Relaxed surfaces of ZnWN2 (P63/mmc)

Miller indices refer to the conventional cell with roughly a = 2.9 Å, c = 10.9 Å. A slab's termination, or an adsorbate's site, needn't be the most stable one. Unless it was free, the lattice is the bulk crystal's, which may come from another functional.

A (10-13) slab (24 N, 12 W and 12 Zn atoms), relaxed in r2SCAN with the first 19 atoms held:
48
Lattice="2.9037 0 0 1.4518 13.1474 0 0 0 26.8121" pbc="T T F"
N 2.904 11.125 11.204
W 2.904 2.766 11.489
N 1.452 4.311 11.547
Zn 2.904 5.933 11.661
N 1.452 7.555 11.774
W 2.904 9.1 11.832
N 2.904 0.741 12.117
Zn 1.452 11.785 12.69
N 1.452 9.682 13.264
W 1.452 1.323 13.548
N 2.904 2.868 13.607
Zn 1.452 4.49 13.72
N 2.904 6.112 13.833
W 1.452 7.657 13.892
N 2.904 12.446 14.177
Zn 2.904 10.342 14.75
N 2.904 8.239 15.323
W 1.452 13.028 15.608
N 1.452 1.425 15.666
N 1.452 7.022 7.143
Zn 1.452 8.915 7.183
W 2.903 5.653 7.518
Zn 2.903 1.656 7.641
N 1.452 10.761 7.596
W 2.904 12.193 7.883
N 2.904 3.674 7.964
N 1.452 12.563 9.314
W 1.452 4.154 9.414
N 2.904 5.76 9.478
Zn 1.452 7.464 9.584
N 2.904 9.014 9.7
W 1.452 10.558 9.768
N 1.452 2.244 10.104
Zn 1.453 0.293 10.517
N 1.452 4.695 15.94
W 2.904 6.219 15.929
Zn 2.903 3.039 16.026
N 1.452 10.984 16.14
Zn 1.452 8.867 16.948
N 1.452 6.819 17.289
W 2.904 11.344 17.586
N 1.452 12.807 17.879
N 2.903 3.381 18.111
W 1.452 4.899 18.131
Zn 2.904 1.521 18.267
N 2.904 9.59 18.34
Zn 2.903 7.601 18.933
N 2.903 5.685 19.289

A (10-10) slab (20 N, 10 W and 10 Zn atoms), relaxed in r2SCAN with the first 14 atoms held:
40
Lattice="2.9037 0 0 0 10.7677 0 0 0 28.1514" pbc="T T F"
W 1.452 2.692 12.399
N 1.452 6.778 12.399
N 1.452 9.374 12.399
N 0 1.394 13.237
N 0 3.99 13.237
W 0 8.076 13.237
Zn 1.452 0 14.076
Zn 1.452 5.384 14.076
W 0 2.692 14.914
N 0 6.778 14.914
N 0 9.374 14.914
N 1.452 1.394 15.752
N 1.452 3.99 15.752
W 1.452 8.076 15.752
W 1.452 2.692 7.518
N 0 1.384 8.213
N 0 4 8.213
Zn 1.452 5.459 9.048
Zn 1.452 10.693 9.048
W 0 2.692 9.912
N 0 6.746 9.905
N 0 9.406 9.905
N 1.452 1.415 10.739
N 1.452 3.969 10.739
W 1.452 8.076 10.676
Zn 0 5.411 11.525
Zn 0 10.74 11.525
Zn 0 0.027 16.627
Zn 0 5.356 16.627
N 1.452 6.799 17.413
N 1.452 9.352 17.413
W 1.452 2.692 17.475
N 0 1.362 18.247
N 0 4.022 18.247
W 0 8.076 18.239
Zn 1.452 0.075 19.103
Zn 1.452 5.309 19.103
N 0 6.767 19.938
N 0 9.384 19.938
W 1.452 8.076 20.633

A (10-11) slab (40 N, 20 W and 20 Zn atoms), relaxed in r2SCAN with the first 26 atoms held:
80
Lattice="5.8073 0 0 1.4518 11.0574 0 0 0 26.9837" pbc="T T F"
N 2.904 8.366 11.542
N 5.807 8.366 11.542
W 1.452 6.911 12.063
W 4.355 6.911 12.063
Zn 2.904 4.099 12.267
Zn 5.807 4.099 12.267
W 1.452 1.287 12.472
W 4.355 1.287 12.472
N 1.452 10.89 12.993
N 4.355 10.89 12.993
N 1.452 5.266 13.401
N 4.355 5.266 13.401
Zn 2.904 9.342 13.492
Zn 5.807 9.342 13.492
N 2.904 2.361 13.583
N 5.807 2.361 13.583
N 1.452 7.794 13.991
N 4.355 7.794 13.991
W 2.904 6.339 14.512
W 5.807 6.339 14.512
Zn 1.452 3.527 14.716
Zn 4.355 3.527 14.716
W 2.904 0.715 14.92
W 5.807 0.715 14.92
N 2.904 10.318 15.441
N 5.807 10.318 15.441
Zn 5.806 6.201 7.101
W 1.44 2.141 7.609
W 4.367 2.142 7.609
N 2.904 0.782 8.087
N 5.806 0.778 8.094
N 5.807 3.267 8.434
N 2.903 3.257 8.454
N 1.394 6.406 8.591
N 4.413 6.406 8.591
Zn 2.908 10.326 8.566
Zn 5.803 10.321 8.566
Zn 2.904 5.047 8.991
N 1.454 8.981 9.15
N 4.353 8.98 9.153
Zn 5.81 4.866 9.403
W 2.904 7.535 9.609
W 5.808 7.532 9.65
W 2.904 1.82 10.028
W 5.807 1.808 10.036
N 1.452 0.411 10.584
N 4.355 0.409 10.585
N 2.904 5.908 10.955
N 5.807 5.899 11.022
Zn 1.456 9.91 11.031
Zn 4.351 9.913 11.032
N 1.452 2.879 11.119
N 4.355 2.879 11.119
N 2.904 4.747 15.865
N 5.807 4.747 15.865
N 1.452 1.727 15.962
N 4.356 1.718 16.029
Zn 1.448 8.773 15.953
Zn 4.36 8.77 15.952
N 2.904 7.217 16.399
N 5.807 7.216 16.4
W 1.452 5.819 16.947
W 4.355 5.807 16.956
W 1.452 0.094 17.334
W 4.355 0.091 17.374
Zn 1.45 2.761 17.581
N 1.449 9.703 17.834
N 4.358 9.704 17.831
Zn 4.355 2.579 17.993
N 2.846 1.22 18.393
N 5.865 1.22 18.393
Zn 2.908 8.362 18.418
Zn 5.803 8.358 18.418
N 1.452 4.359 18.55
N 4.356 4.369 18.529
N 1.453 6.849 18.89
N 4.355 6.844 18.896
W 2.893 5.484 19.375
W 5.819 5.485 19.375
Zn 1.453 1.425 19.883

A (30-31) slab (52 N, 26 W and 26 Zn atoms), relaxed in r2SCAN with the first 45 atoms held:
104
Lattice="2.9037 0 0 1.4518 32.4008 0 0 0 27.6931" pbc="T T F"
W 2.904 23.894 11.548
N 1.452 14.388 11.649
Zn 2.904 4.977 11.757
N 2.904 27.967 11.866
W 1.452 18.461 11.966
N 2.904 30.556 12.067
Zn 2.904 10.345 12.175
N 1.452 22.535 12.283
W 1.452 2.228 12.384
N 1.452 25.123 12.485
Zn 2.904 15.712 12.593
N 1.452 6.302 12.701
W 1.452 29.197 12.802
N 1.452 8.89 12.903
Zn 2.904 21.08 13.011
N 2.904 0.869 13.119
W 1.452 12.964 13.22
N 2.904 3.458 13.321
Zn 2.904 26.448 13.429
N 1.452 17.037 13.537
W 2.904 7.531 13.638
N 1.452 19.626 13.738
Zn 2.904 31.815 13.847
N 2.904 11.604 13.955
W 1.452 23.699 14.055
N 2.904 14.193 14.156
Zn 1.452 4.782 14.264
N 1.452 27.772 14.373
W 2.904 18.266 14.473
N 1.452 30.361 14.574
Zn 1.452 10.15 14.682
N 2.904 22.339 14.79
W 2.904 2.033 14.891
N 2.904 24.928 14.992
Zn 1.452 15.517 15.1
N 2.904 6.107 15.208
W 2.904 29.001 15.309
N 2.904 8.695 15.41
Zn 1.452 20.885 15.518
N 1.452 0.674 15.626
W 2.904 12.768 15.727
N 1.452 3.262 15.828
Zn 1.452 26.253 15.936
N 2.904 16.842 16.044
W 1.452 7.336 16.145
W 1.452 2.651 7.52
N 2.904 1.307 8.095
N 2.904 3.892 8.31
W 1.452 13.354 8.357
Zn 2.904 32.115 8.813
N 2.904 11.999 8.945
N 2.904 14.603 9.145
W 1.452 23.982 9.158
Zn 1.452 5.272 9.284
N 1.452 28.355 9.454
N 1.452 30.881 9.581
Zn 1.452 10.465 9.69
N 2.904 22.653 9.78
W 2.904 2.444 9.905
N 2.904 25.237 9.919
Zn 1.452 16.005 10.124
N 2.904 6.47 10.228
W 2.904 29.414 10.227
N 2.904 9.13 10.438
Zn 1.452 21.162 10.534
Zn 1.452 26.713 10.513
N 1.452 1.124 10.62
W 2.904 13.171 10.737
N 1.452 3.645 10.832
W 1.452 7.736 11.094
N 2.904 17.195 11.086
N 2.904 19.841 11.297
Zn 1.452 31.982 11.303
N 1.452 11.833 11.459
N 2.904 19.399 16.233
N 1.452 11.381 16.403
Zn 1.452 31.657 16.381
N 1.452 14.036 16.606
W 2.904 23.5 16.602
Zn 2.904 4.513 16.81
N 2.904 27.603 16.877
W 1.452 18.06 16.956
N 2.904 30.14 17.071
Zn 2.904 10.006 17.176
N 1.452 22.106 17.257
W 1.452 1.852 17.453
N 1.452 24.77 17.466
N 1.452 5.89 17.606
Zn 2.904 15.222 17.569
W 1.452 28.812 17.792
N 1.452 8.452 17.972
Zn 2.904 20.767 18.004
N 2.904 0.447 18.11
N 2.904 3.096 18.319
Zn 2.904 25.985 18.407
W 2.904 7.076 18.548
N 1.452 16.63 18.548
N 1.452 19.234 18.747
Zn 2.904 31.528 18.854
Zn 1.452 4.487 19.294
W 2.904 17.878 19.335
N 1.452 27.378 19.391
N 1.452 29.976 19.591
W 2.904 28.625 20.176

A (20-21) slab (36 N, 18 W and 18 Zn atoms), relaxed in r2SCAN with the first 29 atoms held:
72
Lattice="2.9037 0 0 1.4518 21.6817 0 0 0 27.4365" pbc="T T F"
N 2.904 17.038 11.59
Zn 2.904 4.764 11.845
N 1.452 11.593 11.798
N 2.904 19.617 11.891
N 1.452 14.172 12.1
W 1.452 1.993 12.365
Zn 2.904 10.112 12.469
W 1.452 18.23 12.573
N 1.452 6.051 12.839
N 2.904 0.607 13.047
N 1.452 8.63 13.14
Zn 2.904 15.459 13.094
N 2.904 3.185 13.348
W 1.452 12.688 13.614
Zn 2.904 20.807 13.718
W 2.904 7.244 13.822
N 1.452 16.746 14.088
Zn 1.452 4.473 14.343
N 2.904 11.302 14.296
N 1.452 19.325 14.389
N 2.904 13.88 14.597
W 2.904 1.702 14.863
Zn 1.452 9.82 14.967
W 2.904 17.939 15.071
N 2.904 5.76 15.337
N 1.452 0.315 15.545
N 2.904 8.339 15.638
Zn 1.452 15.168 15.591
N 1.452 2.894 15.846
W 1.452 2.598 7.521
N 2.904 1.232 8.044
N 2.904 3.807 8.357
W 1.452 13.161 8.749
Zn 2.904 21.297 8.698
N 1.452 17.516 9.195
N 2.904 11.812 9.315
Zn 1.452 5.149 9.384
N 1.452 20.035 9.419
N 2.904 14.38 9.56
W 2.904 2.3 9.897
Zn 1.452 10.287 9.991
W 2.904 18.545 10.008
Zn 1.452 15.837 10.199
N 2.904 6.301 10.376
N 1.452 0.955 10.561
N 2.904 8.941 10.689
N 1.452 3.464 10.868
W 2.904 12.971 11.144
Zn 1.452 21.071 11.182
W 1.452 7.534 11.292
W 2.904 12.382 16.156
Zn 1.452 20.554 16.246
W 1.452 6.972 16.301
N 2.904 16.484 16.585
N 1.452 10.972 16.763
Zn 2.904 4.114 16.873
N 2.904 19.011 16.875
N 1.452 13.629 17.063
W 1.452 1.426 17.416
Zn 2.904 9.575 17.474
W 1.452 17.656 17.545
N 1.452 5.467 17.71
Zn 2.904 14.797 18.047
N 1.452 21.679 18.02
N 1.452 8.003 18.183
N 2.904 2.64 18.328
W 2.904 6.606 18.702
Zn 2.904 20.331 18.71
N 1.452 16.164 19.087
Zn 1.452 3.997 19.353
N 1.452 18.75 19.388
W 2.904 17.378 19.919

A (20-23) slab (36 N, 18 W and 18 Zn atoms), relaxed in r2SCAN with the first 29 atoms held:
72
Lattice="2.9037 0 0 1.4518 22.8185 0 0 0 25.6173" pbc="T T F"
W 1.452 12.426 10.93
N 1.452 2.38 10.964
Zn 2.904 15.243 11.029
N 2.904 5.288 11.094
W 1.452 18.061 11.128
N 2.904 10.923 11.292
Zn 1.452 9.331 11.622
N 2.904 7.738 11.952
W 1.452 0.601 12.116
Zn 2.904 3.418 12.215
N 2.904 13.374 12.15
W 1.452 6.236 12.314
N 1.452 16.282 12.281
N 1.452 21.917 12.478
Zn 2.904 20.324 12.809
N 1.452 18.732 13.139
N 2.904 1.549 13.337
W 2.904 11.594 13.303
Zn 1.452 14.412 13.402
N 1.452 4.457 13.467
W 2.904 17.23 13.501
N 1.452 10.092 13.665
Zn 2.904 8.499 13.995
N 1.452 6.907 14.326
N 1.452 12.542 14.523
W 1.452 22.588 14.49
Zn 1.452 2.587 14.589
W 2.904 5.405 14.687
N 2.904 15.45 14.654
W 1.452 2.067 7.478
N 2.904 0.643 7.734
N 1.452 17.768 7.695
Zn 1.452 15.802 7.779
Zn 2.904 21.679 7.958
N 1.452 20.307 8.365
N 2.904 3.116 8.493
W 2.904 13.379 8.672
W 2.904 18.696 8.674
N 1.452 6.281 8.873
N 1.452 11.911 8.86
Zn 2.904 10.118 9.226
Zn 1.452 4.404 9.473
N 1.452 8.698 9.634
W 2.904 1.397 9.775
W 2.904 7.12 9.876
N 1.452 14.208 9.894
N 2.904 17.156 9.997
N 2.904 22.767 10.15
Zn 1.452 21.066 10.32
N 2.904 19.532 10.73
N 2.904 21.113 14.882
Zn 1.452 19.573 15.289
N 2.904 17.884 15.503
N 1.452 0.665 15.629
N 2.904 3.627 15.727
W 1.452 10.736 15.721
Zn 2.904 13.537 15.763
W 1.452 16.436 15.863
N 2.904 9.221 16.011
Zn 1.452 7.701 16.364
N 2.904 5.939 16.759
W 1.452 4.462 16.949
N 2.904 11.759 16.869
W 2.904 21.921 16.943
N 1.452 14.655 16.969
N 1.452 20.304 17.249
Zn 2.904 18.906 17.632
Zn 2.904 2.003 17.816
N 2.904 0.031 17.92
N 1.452 17.032 17.93
Zn 1.452 12.769 18.1
W 2.904 15.591 18.134
